Relaxed structures from a DFT study of a Si dangling bond (backed by three O) near the interface of SiO2 on Si(111)

They can include metastable forms and reference structures, such as a clean host or a free molecule. Learned potentials proposed many of the starting structures, and made any amorphous part.

A periodic cell (H11O170Si364, charge -1), relaxed in HSE06:
545
Lattice="11.5491 13.3358 0 -11.5491 13.3358 0 -0.2515 0.7446 30.4363" pbc="T T T"
Si -1.99 3.612 0.547
Si -2.005 16.954 0.561
Si -0.096 0.284 0.676
Si 0.027 6.904 0.737
Si 3.756 6.936 0.734
Si -5.947 10.338 0.7
Si -1.964 10.262 0.679
Si 1.852 10.28 0.735
Si 5.613 10.339 0.673
Si -3.944 13.546 0.657
Si 7.615 13.543 0.656
Si -0.104 13.62 0.703
Si 0.028 20.231 0.74
Si 3.756 20.267 0.743
Si -1.955 23.601 0.682
Si 1.854 23.615 0.733
Si 1.96 3.461 0.763
Si -7.767 13.737 0.799
Si 3.783 13.729 0.798
Si 1.96 16.791 0.759
Si -5.875 16.936 0.844
Si 5.682 16.935 0.838
Si -3.928 6.853 0.858
Si -3.93 20.183 0.853
Si 7.596 9.167 1.342
Si -0.081 2.502 1.447
Si -3.959 9.17 1.356
Si -9.694 12.524 1.443
Si 1.854 12.523 1.449
Si -3.899 15.803 1.408
Si -0.087 15.844 1.449
Si 7.66 15.802 1.399
Si 1.899 5.728 1.491
Si -1.934 5.797 1.48
Si -0.057 9.141 1.495
Si -7.795 9.152 1.528
Si 3.762 9.159 1.513
Si -5.875 12.528 1.516
Si -2.008 12.477 1.474
Si 5.68 12.523 1.506
Si 9.554 12.48 1.474
Si -1.936 19.136 1.491
Si 1.9 19.057 1.496
Si -0.052 22.471 1.495
Si -5.888 19.157 1.589
Si 5.665 19.154 1.59
Si -7.727 15.843 1.777
Si 3.827 15.839 1.766
Si 7.618 9.158 3.746
Si -0.074 2.493 3.821
Si -1.96 5.799 3.836
Si -0.071 9.142 3.843
Si -3.931 9.159 3.756
Si -9.699 12.499 3.814
Si -2.002 12.482 3.83
Si 1.849 12.499 3.819
Si 9.552 12.483 3.827
Si -3.902 15.808 3.795
Si -0.076 15.83 3.824
Si 7.652 15.808 3.787
Si -1.962 19.135 3.844
Si -0.069 22.475 3.843
Si 1.873 5.779 3.852
Si -7.773 9.151 3.87
Si 3.778 9.154 3.86
Si -5.857 12.499 3.866
Si 5.693 12.496 3.858
Si 1.875 19.11 3.856
Si -5.865 19.16 3.918
Si 5.687 19.157 3.918
Si -7.756 15.826 4.061
Si 3.795 15.823 4.053
Si -3.904 4.697 4.6
Si -0.056 4.695 4.649
Si -2.012 8.039 4.593
Si 1.855 8.019 4.612
Si -5.833 8.06 4.635
Si 5.717 8.063 4.631
Si -7.786 11.383 4.637
Si -3.926 11.364 4.605
Si -0.072 11.374 4.609
Si 3.765 11.383 4.634
Si 7.626 11.363 4.598
Si -1.991 14.705 4.615
Si 9.561 14.705 4.614
Si -3.907 18.034 4.602
Si -2.013 21.377 4.592
Si 1.853 21.351 4.617
Si -0.069 24.709 4.607
Si 3.78 4.725 4.733
Si -9.722 14.699 4.666
Si -5.802 14.703 4.681
Si 1.828 14.7 4.664
Si 5.75 14.701 4.673
Si -0.057 18.031 4.652
Si 3.782 18.056 4.732
Si -3.907 4.706 6.959
Si -0.062 4.703 6.996
Si -2.004 8.039 6.964
Si 1.855 8.029 6.965
Si -5.835 8.053 6.989
Si 5.713 8.055 6.986
Si -7.779 11.378 6.995
Si -3.918 11.362 6.966
Si -0.077 11.372 6.967
Si 3.77 11.377 6.993
Si 7.631 11.362 6.961
Si -9.716 14.695 7.019
Si -5.82 14.698 7.021
Si -1.995 14.704 6.975
Si 1.834 14.695 7.018
Si 5.73 14.697 7.015
Si 9.554 14.705 6.974
Si -3.909 18.043 6.961
Si -0.063 18.038 6.998
Si -2.005 21.376 6.963
Si 1.855 21.363 6.968
Si -0.076 24.708 6.964
Si 3.78 4.716 7.056
Si 3.782 18.049 7.055
Si 1.84 10.251 7.75
Si -0.091 0.245 7.788
Si -1.994 3.594 7.754
Si 1.85 3.589 7.791
Si -3.92 6.927 7.771
Si -0.07 6.933 7.757
Si 3.785 6.947 7.778
Si -5.844 10.273 7.773
Si -1.994 10.259 7.764
Si 5.706 10.274 7.772
Si -7.768 13.6 7.788
Si -3.903 13.576 7.774
Si -0.091 13.581 7.789
Si 3.782 13.599 7.785
Si 7.646 13.575 7.772
Si -5.822 16.932 7.766
Si -1.995 16.93 7.754
Si 1.851 16.923 7.791
Si 5.729 16.93 7.764
Si -3.921 20.264 7.769
Si -0.072 20.269 7.757
Si 3.786 20.279 7.777
Si -1.994 23.596 7.762
Si 1.839 23.586 7.75
Si -1.996 3.6 10.101
Si 1.852 3.593 10.135
Si -3.923 6.931 10.135
Si -0.061 6.934 10.116
Si 3.783 6.934 10.122
Si 1.83 10.242 10.103
Si -5.843 10.27 10.128
Si -1.993 10.264 10.13
Si 5.706 10.27 10.128
Si -3.914 13.577 10.122
Si -0.097 13.58 10.144
Si 7.633 13.576 10.121
Si 11.452 13.58 10.143
Si -5.816 16.931 10.107
Si -1.997 16.936 10.101
Si 1.852 16.926 10.134
Si 5.734 16.929 10.106
Si -3.924 20.268 10.134
Si -0.062 20.27 10.115
Si 3.784 20.267 10.12
Si -1.993 23.601 10.127
Si 1.831 23.578 10.102
Si -7.771 13.6 10.151
Si 3.779 13.599 10.15
Si -0.087 2.482 10.886
Si -1.983 5.827 10.886
Si 1.865 5.817 10.91
Si -0.086 9.14 10.944
Si -7.78 9.156 10.875
Si -3.914 9.162 10.915
Si 3.769 9.158 10.877
Si -9.709 12.458 10.882
Si -5.839 12.485 10.931
Si 1.84 12.458 10.883
Si 5.709 12.484 10.933
Si -7.745 15.85 10.889
Si -3.9 15.8 10.886
Si -0.088 15.817 10.886
Si 3.804 15.849 10.888
Si 7.65 15.799 10.887
Si -5.854 19.142 10.91
Si 5.696 19.14 10.909
Si -1.983 19.163 10.883
Si 1.865 19.15 10.906
Si -3.913 22.498 10.914
Si -0.086 22.477 10.942
Si -2.019 12.475 10.962
Si 9.53 12.475 10.96
Si -0.083 2.484 13.226
Si -1.968 5.831 13.232
Si 3.76 9.154 13.214
Si -9.72 12.442 13.225
Si 1.828 12.442 13.226
Si -3.888 15.796 13.233
Si -0.084 15.819 13.227
Si 7.663 15.795 13.233
Si -7.732 15.877 13.233
Si 3.818 15.876 13.232
Si -1.968 19.168 13.229
Si 3.761 22.488 13.212
Si 1.876 5.815 13.27
Si -0.103 9.13 13.321
Si -3.912 9.166 13.275
Si -5.843 12.488 13.294
Si -2.047 12.484 13.334
Si 5.704 12.487 13.297
Si 9.502 12.485 13.332
Si -5.862 19.131 13.267
Si 1.875 19.147 13.264
Si 5.687 19.129 13.267
Si -3.911 22.502 13.274
Si -0.102 22.467 13.318
Si -9.662 14.706 13.833
Si 1.887 14.706 13.833
Si -3.886 4.694 13.932
Si -5.855 8.042 13.941
Si 5.694 8.044 13.941
Si -3.885 18.031 13.929
Si -0.053 4.701 14.02
Si 1.866 8.035 14.046
Si -7.78 11.358 14.013
Si 3.766 11.358 14.021
Si -5.832 14.739 14.022
Si 5.718 14.738 14.022
Si -0.055 18.037 14.018
Si 1.865 21.365 14.037
Si -2.039 8.012 14.134
Si -0.12 11.37 14.067
Si -1.977 14.721 14.114
Si 9.575 14.721 14.115
Si -2.037 21.348 14.13
Si -0.12 24.707 14.065
Si -3.962 11.354 14.182
Si 7.589 11.354 14.182
Si -7.78 18.064 14.18
Si 3.768 18.063 14.178
Si -9.623 14.682 16.113
Si 1.925 14.681 16.114
Si -3.862 17.995 16.241
Si 7.687 17.993 16.244
Si -5.862 8.04 16.255
Si 5.688 8.042 16.255
Si -0.022 4.711 16.366
Si 1.874 8.037 16.397
Si -7.813 11.345 16.355
Si 3.732 11.344 16.365
Si -0.184 11.361 16.424
Si -5.838 14.749 16.365
Si 5.714 14.748 16.364
Si -0.024 18.048 16.364
Si 1.875 21.366 16.386
Si -0.18 24.699 16.421
Si -2.08 7.946 16.53
Si -1.949 14.743 16.506
Si 9.606 14.743 16.506
Si -2.075 21.283 16.525
Si -4.012 11.332 16.601
Si 7.541 11.332 16.6
Si -7.783 18.071 16.624
Si 3.766 18.071 16.622
Si -7.756 13.583 17.021
Si 3.796 13.585 17.021
Si 1.814 3.448 17.148
Si 1.76 10.275 17.089
Si -11.475 13.623 17.061
Si 0.068 13.623 17.055
Si 1.811 16.786 17.143
Si -4.103 20.127 17.149
Si 1.767 23.605 17.064
Si -1.936 3.68 17.231
Si -4.108 6.787 17.154
Si -0.042 6.927 17.164
Si -3.944 13.642 17.17
Si 7.611 13.643 17.167
Si -5.753 16.982 17.152
Si -1.936 17.016 17.23
Si 5.794 16.981 17.154
Si -0.04 20.262 17.167
Si 3.849 7.055 17.298
Si -6 10.153 17.267
Si -2.072 10.168 17.309
Si 5.552 10.156 17.267
Si 3.847 20.391 17.298
Si -2.066 23.503 17.306
H -7.816 13.617 18.5
H 3.737 13.622 18.5
O -10.984 13.794 18.63
O 0.552 13.792 18.63
O 1.529 2.991 18.72
O -4.657 6.469 18.7
O 1.644 10.305 18.719
O 1.519 16.33 18.717
O -4.645 19.806 18.696
O 1.68 23.618 18.69
O -4.13 13.858 18.792
O 7.429 13.861 18.786
O -5.412 17.221 18.756
O 6.123 17.221 18.759
O -1.825 3.923 18.864
O 4.129 7.45 18.898
O -6.31 9.847 18.877
O 5.237 9.85 18.875
O -1.823 17.252 18.865
O 4.127 20.785 18.898
O -2.017 23.297 18.948
O -2.03 9.969 18.955
Si 0.163 6.826 19.495
Si 1.197 14.968 19.539
Si 0.173 20.165 19.501
Si -10.343 14.967 19.55
Si -4.991 18.517 19.645
Si 6.548 18.514 19.651
Si 4.537 8.73 19.848
H 1.198 5.838 19.873
Si -7.015 8.729 19.85
H 1.214 19.183 19.879
O -1.305 6.288 20.02
O -1.29 19.612 20.027
O 0.605 8.286 20.1
Si 1.613 9.564 20.145
O -3.593 11.685 20.112
O 7.977 11.687 20.094
O 0.609 21.629 20.091
Si 1.618 22.91 20.131
Si -2.031 4.835 20.201
Si -3.535 13.292 20.167
Si 8.031 13.293 20.16
Si -2.026 18.166 20.201
O -2.016 13.788 20.336
O 9.539 13.807 20.337
O -8.999 14.44 20.267
O 2.54 14.439 20.259
O -3.624 4.918 20.447
Si -2.665 10.392 20.381
O -3.618 18.256 20.449
Si -2.646 23.73 20.377
O 3.14 9.198 20.513
O 3.141 22.532 20.517
O 0.127 1.905 20.706
O 0.12 15.237 20.704
O -6.237 18.717 20.668
O 5.307 18.707 20.683
O -3.57 22.587 21.038
O -6.017 8.487 21.124
O 5.533 8.489 21.12
O -3.574 9.251 21.058
O 1.108 10.651 21.214
O 1.108 24.023 21.155
O -1.502 10.725 21.427
O -4.355 13.838 21.406
O 7.187 13.829 21.387
Si -0.918 14.23 21.426
Si 10.64 14.232 21.438
O -1.49 24.055 21.422
O -1.414 4.186 21.516
O 4.76 14.735 21.546
O -1.416 17.498 21.516
O -6.794 14.722 21.556
Si -8.394 14.787 21.722
Si 3.165 14.811 21.694
O -0.161 12.902 21.936
O -0.153 26.236 21.914
Si 6.712 9.159 22.039
Si -0.124 11.292 22.017
Si -0.109 24.628 22.018
Si -4.847 9.15 22.056
O 2.709 16.307 22.12
O -8.837 16.286 22.154
Si -6.363 18.839 22.28
Si 5.181 18.841 22.295
Si -5.535 14.208 22.406
Si 6.026 14.217 22.393
O 1.385 6.772 22.592
O -5.268 10.598 22.632
O 6.286 10.613 22.595
O -1.548 15.117 22.63
O 10.011 15.143 22.618
O 1.378 20.223 22.622
O -4.916 6.077 22.688
O -4.918 19.425 22.678
O 3.933 6.424 22.766
O 2.635 13.789 22.84
O 3.937 19.778 22.77
Si -1.118 3.357 22.861
O -8.918 13.762 22.851
Si -1.127 16.678 22.862
H 0.567 7.097 22.968
H 0.708 20.797 22.996
O -6.42 17.427 23.057
O 5.105 17.438 23.093
O 0.42 3.481 23.227
O 0.413 16.738 23.236
O -5.97 12.954 23.284
O 5.574 12.971 23.277
O -4.434 8.383 23.439
O -4.974 15.319 23.418
O 6.584 15.343 23.387
O -4.434 21.732 23.429
Si 1.974 3.364 23.544
O 0.007 10.837 23.546
Si 1.978 16.733 23.509
O 0.074 24.092 23.5
Si 2.548 6.306 23.622
Si 2.544 19.707 23.622
Si -5.539 11.549 23.907
Si 6.034 11.56 23.877
Si -4.521 6.878 24.018
O 2.406 18.164 24.044
Si -4.519 20.227 24.005
O -1.868 4.029 24.106
O 2.464 4.779 24.1
O -1.865 17.342 24.117
Si -5.571 16.607 24.153
Si 5.987 16.608 24.16
Si -9.375 13.992 24.416
Si 2.268 14.055 24.403
O -3.129 6.319 24.647
O -10.854 13.513 24.644
O 2.352 15.646 24.644
O -3.127 19.653 24.628
O 0.75 13.615 24.679
O -9.263 15.594 24.664
O -6.755 11.053 24.828
O 4.798 11.052 24.778
O 7.319 11.73 24.843
O -4.331 17.389 24.8
O 7.217 17.395 24.813
O -4.238 11.738 24.873
H -1.694 13.122 24.89
O 2.355 7.135 25.011
Si 0.712 10.584 24.964
O 2.287 10.891 24.957
O 2.385 20.489 25.037
Si 0.672 23.945 24.991
O 2.276 24.183 25.003
Si -2.905 4.75 25.073
Si -2.912 18.089 25.061
O -5.739 19.972 25.059
O 5.8 19.964 25.064
O 0.579 9.024 25.303
O -8.266 13.245 25.343
O 3.303 13.256 25.346
O 0.566 22.351 25.299
O -6.549 16.23 25.377
O 5.025 16.189 25.386
Si -0.76 26.4 25.479
Si -8.045 11.671 25.6
Si 3.544 11.671 25.577
Si -0.438 13.074 25.635
O -0.005 11.554 26.037
O -0.089 24.876 26.013
Si 1.464 7.932 26.094
Si 1.459 21.29 26.099
Si 7.566 11.981 26.424
Si -4.028 11.97 26.463
O -2.445 4.631 26.617
O -2.461 17.971 26.611
Si -5.804 19.627 26.645
Si 5.73 19.615 26.648
O -2.622 11.298 26.911
O 8.911 11.255 26.93
O -4.044 13.537 26.851
O 7.474 13.533 26.856
O 11.034 13.901 26.943
Si -6.458 16.619 26.941
Si 5.096 16.596 26.947
O 0.337 7.135 26.966
O -0.575 13.967 26.961
O -5.731 18.067 27.043
O 5.791 18.056 27.044
O 0.349 20.458 26.972
O -4.513 7.037 27.176
O 2.466 8.583 27.189
O 6.367 11.247 27.224
O -7.792 11.471 27.196
O 3.767 11.457 27.168
O -4.509 20.401 27.174
O 2.455 21.925 27.212
O 4.37 6.813 27.274
O -5.188 11.25 27.289
O 4.366 20.151 27.285
O -7.894 16.698 27.64
O 3.639 16.664 27.618
O -5.619 15.487 27.716
O -0.597 3.117 27.79
O -0.925 9.375 27.8
O 5.921 15.479 27.75
O -3.05 15.732 27.813
O 8.481 15.742 27.821
O -0.611 16.489 27.807
O -0.914 22.691 27.833
Si -2.098 3.676 27.884
O 1.574 15.119 27.938
Si -2.127 17.038 27.892
Si -0.007 1.604 27.996
Si 3.76 8.092 28.023
O 4.879 9.242 28.033
Si -6.55 10.847 28.014
Si 5.034 10.846 27.981
Si -4.25 14.69 27.961
Si 7.303 14.681 27.964
O -9.953 15.129 27.953
Si 3.748 21.427 28.034
O -2.081 7.053 28.104
Si -0.645 7.79 28.081
O -6.679 9.242 28.053
Si -2.244 10.274 28.098
Si -0.023 15 28.052
O -2.077 20.369 28.098
Si -0.637 21.107 28.084
Si -2.225 23.603 28.117
Si -3.577 7.628 28.308
O -3.478 9.237 28.274
Si -3.565 20.958 28.321
O -3.458 22.564 28.344
Si -8.851 15.992 28.72
Si 2.695 15.977 28.715
O -2.292 4.411 29.33
O -2.325 17.751 29.339
O -0.43 1.09 29.489
O 0.007 7.623 29.542
O 3.384 7.689 29.531
O -2.073 11.1 29.473
O -6.482 11.36 29.537
O 5.093 11.361 29.507
O -4.247 14.086 29.457
O 7.312 14.075 29.462
O -0.448 14.424 29.499
O 0.007 20.915 29.55
O 3.382 21.015 29.543
O -2.047 24.444 29.484
O 2.009 3.84 29.614
O 3.509 14.916 29.639
O 1.992 17.151 29.605
O -4.262 7.22 29.695
H 1.61 10.991 29.68
O -8.013 14.946 29.651
O -4.256 20.514 29.698
H 1.62 24.316 29.679
H -6.287 17.695 29.802
H 5.265 17.699 29.796
